Relaxed structures from a DFT study of CH4 adsorbed on Al-terminated Al3Ta(110)

They can include metastable forms and reference structures, such as a clean host or a free molecule. Learned potentials proposed many of the starting structures, and made any amorphous part.

A slab (Al66CH4Ta18), relaxed in rev-vdW-DF2 with the first 48 atoms held:
89
Lattice="10.8783 0 0 -2.7196 12.8247 0 0 0 25" pbc="T T F"
Al 1.36 2.138 6
Al 4.079 2.138 6
Al 6.799 2.138 6
Al 9.518 2.138 6
Al -1.36 6.412 6
Al 1.36 6.412 6
Al 4.079 6.412 6
Al 6.799 6.412 6
Al -1.36 10.687 6
Al 1.36 10.687 6
Al 4.079 10.687 6
Al 6.799 10.687 6
Al 0 0 7.36
Ta 2.72 0 7.36
Al 5.439 0 7.36
Ta 8.159 0 7.36
Ta 0 4.275 7.36
Al 2.72 4.275 7.36
Ta 5.439 4.275 7.36
Al 8.159 4.275 7.36
Al 0 8.55 7.36
Ta 2.72 8.55 7.36
Al 5.439 8.55 7.36
Ta 8.159 8.55 7.36
Al 1.36 2.138 8.72
Al 4.079 2.138 8.72
Al 6.799 2.138 8.72
Al 9.518 2.138 8.72
Al -1.36 6.412 8.72
Al 1.36 6.412 8.72
Al 4.079 6.412 8.72
Al 6.799 6.412 8.72
Al -1.36 10.687 8.72
Al 1.36 10.687 8.72
Al 4.079 10.687 8.72
Al 6.799 10.687 8.72
Ta 0 0 10.079
Al 2.72 0 10.079
Ta 5.439 0 10.079
Al 8.159 0 10.079
Al 0 4.275 10.079
Ta 2.72 4.275 10.079
Al 5.439 4.275 10.079
Ta 8.159 4.275 10.079
Ta 0 8.55 10.079
Al 2.72 8.55 10.079
Ta 5.439 8.55 10.079
Al 8.159 8.55 10.079
Al 1.36 2.137 11.411
Al 4.079 2.137 11.412
Al 6.799 2.137 11.411
Al 9.518 2.138 11.412
Al -1.36 6.412 11.412
Al 1.36 6.412 11.413
Al 4.079 6.412 11.411
Al 6.799 6.412 11.412
Al -1.36 10.687 11.413
Al 1.36 10.687 11.412
Al 4.079 10.687 11.412
Al 6.799 10.687 11.411
Ta 2.719 0 12.789
Ta 8.158 0 12.789
Ta 0 4.275 12.79
Ta 5.439 4.275 12.789
Ta 2.719 8.55 12.788
Ta 8.158 8.55 12.788
Al 0 0 13.004
Al 5.439 0 13.004
Al 2.719 4.275 13.004
Al 8.159 4.275 13.004
Al 0 8.55 13.004
Al 5.439 8.55 13.004
Al 6.799 2.137 14.05
Al 9.518 2.138 14.05
Al 4.079 6.412 14.048
Al 6.798 6.412 14.049
Al 4.079 10.687 14.049
Al 6.798 10.687 14.049
Al 1.359 2.137 14.05
Al 4.079 2.137 14.05
Al -1.36 6.413 14.051
Al 1.36 6.413 14.051
Al -1.36 10.687 14.051
Al 1.36 10.686 14.051
H 4.396 8.534 16.776
H 6.187 8.541 16.76
C 5.297 8.51 17.403
H 5.306 7.587 17.996
H 5.3 9.377 18.074

A slab (Al66CH4Ta18), relaxed in rev-vdW-DF2 with the first 48 atoms held:
89
Lattice="10.8783 0 0 -2.7196 12.8247 0 0 0 25" pbc="T T F"
Al 1.36 2.138 6
Al 4.079 2.138 6
Al 6.799 2.138 6
Al 9.518 2.138 6
Al -1.36 6.412 6
Al 1.36 6.412 6
Al 4.079 6.412 6
Al 6.799 6.412 6
Al -1.36 10.687 6
Al 1.36 10.687 6
Al 4.079 10.687 6
Al 6.799 10.687 6
Al 0 0 7.36
Ta 2.72 0 7.36
Al 5.439 0 7.36
Ta 8.159 0 7.36
Ta 0 4.275 7.36
Al 2.72 4.275 7.36
Ta 5.439 4.275 7.36
Al 8.159 4.275 7.36
Al 0 8.55 7.36
Ta 2.72 8.55 7.36
Al 5.439 8.55 7.36
Ta 8.159 8.55 7.36
Al 1.36 2.138 8.72
Al 4.079 2.138 8.72
Al 6.799 2.138 8.72
Al 9.518 2.138 8.72
Al -1.36 6.412 8.72
Al 1.36 6.412 8.72
Al 4.079 6.412 8.72
Al 6.799 6.412 8.72
Al -1.36 10.687 8.72
Al 1.36 10.687 8.72
Al 4.079 10.687 8.72
Al 6.799 10.687 8.72
Ta 0 0 10.079
Al 2.72 0 10.079
Ta 5.439 0 10.079
Al 8.159 0 10.079
Al 0 4.275 10.079
Ta 2.72 4.275 10.079
Al 5.439 4.275 10.079
Ta 8.159 4.275 10.079
Ta 0 8.55 10.079
Al 2.72 8.55 10.079
Ta 5.439 8.55 10.079
Al 8.159 8.55 10.079
Al 1.36 2.137 11.411
Al 4.08 2.138 11.412
Al 6.799 2.137 11.412
Al 9.519 2.137 11.413
Al -1.36 6.412 11.412
Al 1.36 6.412 11.412
Al 4.079 6.412 11.41
Al 6.799 6.412 11.413
Al -1.36 10.687 11.413
Al 1.36 10.687 11.411
Al 4.079 10.687 11.412
Al 6.799 10.687 11.411
Ta 2.72 0 12.789
Ta 8.159 0 12.789
Ta 0 4.275 12.788
Ta 5.439 4.275 12.788
Ta 2.72 8.55 12.789
Ta 8.159 8.55 12.79
Al 0 0 13.004
Al 5.439 0 13.004
Al 2.72 4.275 13.004
Al 8.159 4.275 13.004
Al 0 8.55 13.004
Al 5.44 8.55 13.004
Al 1.36 2.137 14.049
Al 4.08 2.137 14.049
Al 1.36 6.413 14.049
Al 4.08 6.412 14.048
Al 1.36 10.687 14.05
Al 6.799 2.138 14.051
Al 9.519 2.138 14.051
Al -1.359 6.412 14.051
Al 6.799 6.412 14.051
Al -1.36 10.687 14.05
Al 4.08 10.687 14.05
Al 6.799 10.687 14.05
H 1.861 4.305 16.766
H 3.652 4.313 16.772
C 2.754 4.382 17.4
H 2.748 5.345 17.925
H 2.756 3.565 18.132

A slab (Al66CH4Ta18), relaxed in rev-vdW-DF2 with the first 48 atoms held:
89
Lattice="10.8783 0 0 -2.7196 12.8247 0 0 0 25" pbc="T T F"
Al 1.36 2.138 6
Al 4.079 2.138 6
Al 6.799 2.138 6
Al 9.518 2.138 6
Al -1.36 6.412 6
Al 1.36 6.412 6
Al 4.079 6.412 6
Al 6.799 6.412 6
Al -1.36 10.687 6
Al 1.36 10.687 6
Al 4.079 10.687 6
Al 6.799 10.687 6
Al 0 0 7.36
Ta 2.72 0 7.36
Al 5.439 0 7.36
Ta 8.159 0 7.36
Ta 0 4.275 7.36
Al 2.72 4.275 7.36
Ta 5.439 4.275 7.36
Al 8.159 4.275 7.36
Al 0 8.55 7.36
Ta 2.72 8.55 7.36
Al 5.439 8.55 7.36
Ta 8.159 8.55 7.36
Al 1.36 2.138 8.72
Al 4.079 2.138 8.72
Al 6.799 2.138 8.72
Al 9.518 2.138 8.72
Al -1.36 6.412 8.72
Al 1.36 6.412 8.72
Al 4.079 6.412 8.72
Al 6.799 6.412 8.72
Al -1.36 10.687 8.72
Al 1.36 10.687 8.72
Al 4.079 10.687 8.72
Al 6.799 10.687 8.72
Ta 0 0 10.079
Al 2.72 0 10.079
Ta 5.439 0 10.079
Al 8.159 0 10.079
Al 0 4.275 10.079
Ta 2.72 4.275 10.079
Al 5.439 4.275 10.079
Ta 8.159 4.275 10.079
Ta 0 8.55 10.079
Al 2.72 8.55 10.079
Ta 5.439 8.55 10.079
Al 8.159 8.55 10.079
Al 1.36 2.137 11.411
Al 4.079 2.137 11.413
Al 6.799 2.138 11.411
Al 9.518 2.138 11.412
Al -1.36 6.412 11.412
Al 1.36 6.412 11.413
Al 4.079 6.412 11.411
Al 6.799 6.412 11.412
Al -1.36 10.687 11.413
Al 1.36 10.687 11.412
Al 4.079 10.687 11.412
Al 6.799 10.687 11.411
Ta 2.719 0 12.79
Ta 8.159 0 12.789
Ta 0 4.275 12.789
Ta 5.439 4.275 12.789
Ta 2.719 8.55 12.788
Ta 8.159 8.55 12.788
Al 0 0 13.004
Al 5.439 0 13.004
Al 2.719 4.275 13.004
Al 8.159 4.275 13.004
Al 0 8.55 13.004
Al 5.439 8.55 13.004
Al 4.079 6.412 14.049
Al 6.798 6.412 14.049
Al 4.079 10.688 14.049
Al 6.799 10.687 14.049
Al 1.36 2.137 14.05
Al 4.079 2.137 14.05
Al 6.799 2.137 14.05
Al 9.518 2.137 14.05
Al -1.36 6.413 14.051
Al 1.36 6.413 14.051
Al -1.36 10.686 14.051
Al 1.36 10.687 14.051
H 4.646 8.548 16.717
H 6.434 8.553 16.808
C 5.508 8.585 17.396
H 5.476 9.514 17.979
H 5.475 7.725 18.076

A slab (Al66CH4Ta18), relaxed in rev-vdW-DF2 with the first 48 atoms held:
89
Lattice="10.8783 0 0 -2.7196 12.8247 0 0 0 25" pbc="T T F"
Al 1.36 2.138 6
Al 4.079 2.138 6
Al 6.799 2.138 6
Al 9.518 2.138 6
Al -1.36 6.412 6
Al 1.36 6.412 6
Al 4.079 6.412 6
Al 6.799 6.412 6
Al -1.36 10.687 6
Al 1.36 10.687 6
Al 4.079 10.687 6
Al 6.799 10.687 6
Al 0 0 7.36
Ta 2.72 0 7.36
Al 5.439 0 7.36
Ta 8.159 0 7.36
Ta 0 4.275 7.36
Al 2.72 4.275 7.36
Ta 5.439 4.275 7.36
Al 8.159 4.275 7.36
Al 0 8.55 7.36
Ta 2.72 8.55 7.36
Al 5.439 8.55 7.36
Ta 8.159 8.55 7.36
Al 1.36 2.138 8.72
Al 4.079 2.138 8.72
Al 6.799 2.138 8.72
Al 9.518 2.138 8.72
Al -1.36 6.412 8.72
Al 1.36 6.412 8.72
Al 4.079 6.412 8.72
Al 6.799 6.412 8.72
Al -1.36 10.687 8.72
Al 1.36 10.687 8.72
Al 4.079 10.687 8.72
Al 6.799 10.687 8.72
Ta 0 0 10.079
Al 2.72 0 10.079
Ta 5.439 0 10.079
Al 8.159 0 10.079
Al 0 4.275 10.079
Ta 2.72 4.275 10.079
Al 5.439 4.275 10.079
Ta 8.159 4.275 10.079
Ta 0 8.55 10.079
Al 2.72 8.55 10.079
Ta 5.439 8.55 10.079
Al 8.159 8.55 10.079
Al 1.36 2.138 11.411
Al 4.079 2.138 11.413
Al 6.799 2.138 11.412
Al 9.518 2.138 11.412
Al -1.36 6.412 11.411
Al 1.36 6.412 11.412
Al 4.079 6.412 11.411
Al 6.799 6.412 11.412
Al -1.36 10.687 11.412
Al 1.36 10.687 11.412
Al 4.079 10.687 11.413
Al 6.799 10.687 11.411
Ta 2.72 0 12.788
Ta 8.159 0 12.788
Ta 0 4.275 12.789
Ta 5.439 4.275 12.789
Ta 2.72 8.55 12.789
Ta 8.159 8.55 12.789
Al 0 0 13.004
Al 5.439 0 13.004
Al 2.72 4.275 13.004
Al 8.159 4.275 13.004
Al 0 8.55 13.004
Al 5.439 8.55 13.004
Al 1.36 2.138 14.048
Al 9.519 2.138 14.049
Al -1.36 6.412 14.05
Al -1.36 10.687 14.049
Al 6.799 10.687 14.049
Al 4.079 2.137 14.051
Al 6.799 2.137 14.051
Al 1.36 6.412 14.05
Al 4.079 6.412 14.05
Al 6.799 6.412 14.05
Al 1.36 10.688 14.051
Al 4.08 10.688 14.051
H 0.915 0.019 16.758
H 10.003 0.024 16.763
C 0.022 0.047 17.395
H 0.026 0.968 17.991
H 8.18 12.003 18.064

A slab (Al66CH4Ta18), relaxed in rev-vdW-DF2 with the first 48 atoms held:
89
Lattice="10.8783 0 0 -2.7196 12.8247 0 0 0 25" pbc="T T F"
Al 1.36 2.138 6
Al 4.079 2.138 6
Al 6.799 2.138 6
Al 9.518 2.138 6
Al -1.36 6.412 6
Al 1.36 6.412 6
Al 4.079 6.412 6
Al 6.799 6.412 6
Al -1.36 10.687 6
Al 1.36 10.687 6
Al 4.079 10.687 6
Al 6.799 10.687 6
Al 0 0 7.36
Ta 2.72 0 7.36
Al 5.439 0 7.36
Ta 8.159 0 7.36
Ta 0 4.275 7.36
Al 2.72 4.275 7.36
Ta 5.439 4.275 7.36
Al 8.159 4.275 7.36
Al 0 8.55 7.36
Ta 2.72 8.55 7.36
Al 5.439 8.55 7.36
Ta 8.159 8.55 7.36
Al 1.36 2.138 8.72
Al 4.079 2.138 8.72
Al 6.799 2.138 8.72
Al 9.518 2.138 8.72
Al -1.36 6.412 8.72
Al 1.36 6.412 8.72
Al 4.079 6.412 8.72
Al 6.799 6.412 8.72
Al -1.36 10.687 8.72
Al 1.36 10.687 8.72
Al 4.079 10.687 8.72
Al 6.799 10.687 8.72
Ta 0 0 10.079
Al 2.72 0 10.079
Ta 5.439 0 10.079
Al 8.159 0 10.079
Al 0 4.275 10.079
Ta 2.72 4.275 10.079
Al 5.439 4.275 10.079
Ta 8.159 4.275 10.079
Ta 0 8.55 10.079
Al 2.72 8.55 10.079
Ta 5.439 8.55 10.079
Al 8.159 8.55 10.079
Al 1.36 2.138 11.411
Al 4.079 2.137 11.412
Al 6.799 2.137 11.411
Al 9.518 2.138 11.412
Al -1.36 6.412 11.412
Al 1.36 6.412 11.413
Al 4.079 6.412 11.411
Al 6.799 6.412 11.412
Al -1.36 10.687 11.413
Al 1.36 10.687 11.412
Al 4.079 10.687 11.412
Al 6.799 10.687 11.411
Ta 2.72 0 12.789
Ta 8.159 0 12.789
Ta 0 4.275 12.789
Ta 5.439 4.275 12.789
Ta 2.72 8.55 12.788
Ta 8.159 8.55 12.788
Al 0 0 13.004
Al 5.439 0 13.004
Al 2.72 4.275 13.004
Al 8.159 4.275 13.004
Al 0 8.55 13.004
Al 5.439 8.55 13.004
Al 4.08 6.412 14.049
Al 6.799 6.412 14.049
Al 4.08 10.688 14.049
Al 6.799 10.688 14.048
Al 1.36 2.138 14.05
Al 4.079 2.137 14.05
Al 6.799 2.138 14.05
Al 9.519 2.138 14.05
Al -1.36 6.413 14.051
Al 1.36 6.413 14.051
Al -1.36 10.687 14.051
Al 1.36 10.687 14.051
H 6.291 8.571 16.726
H 4.502 8.574 16.808
C 5.426 8.604 17.401
H 5.454 9.529 17.989
H 5.456 7.74 18.076
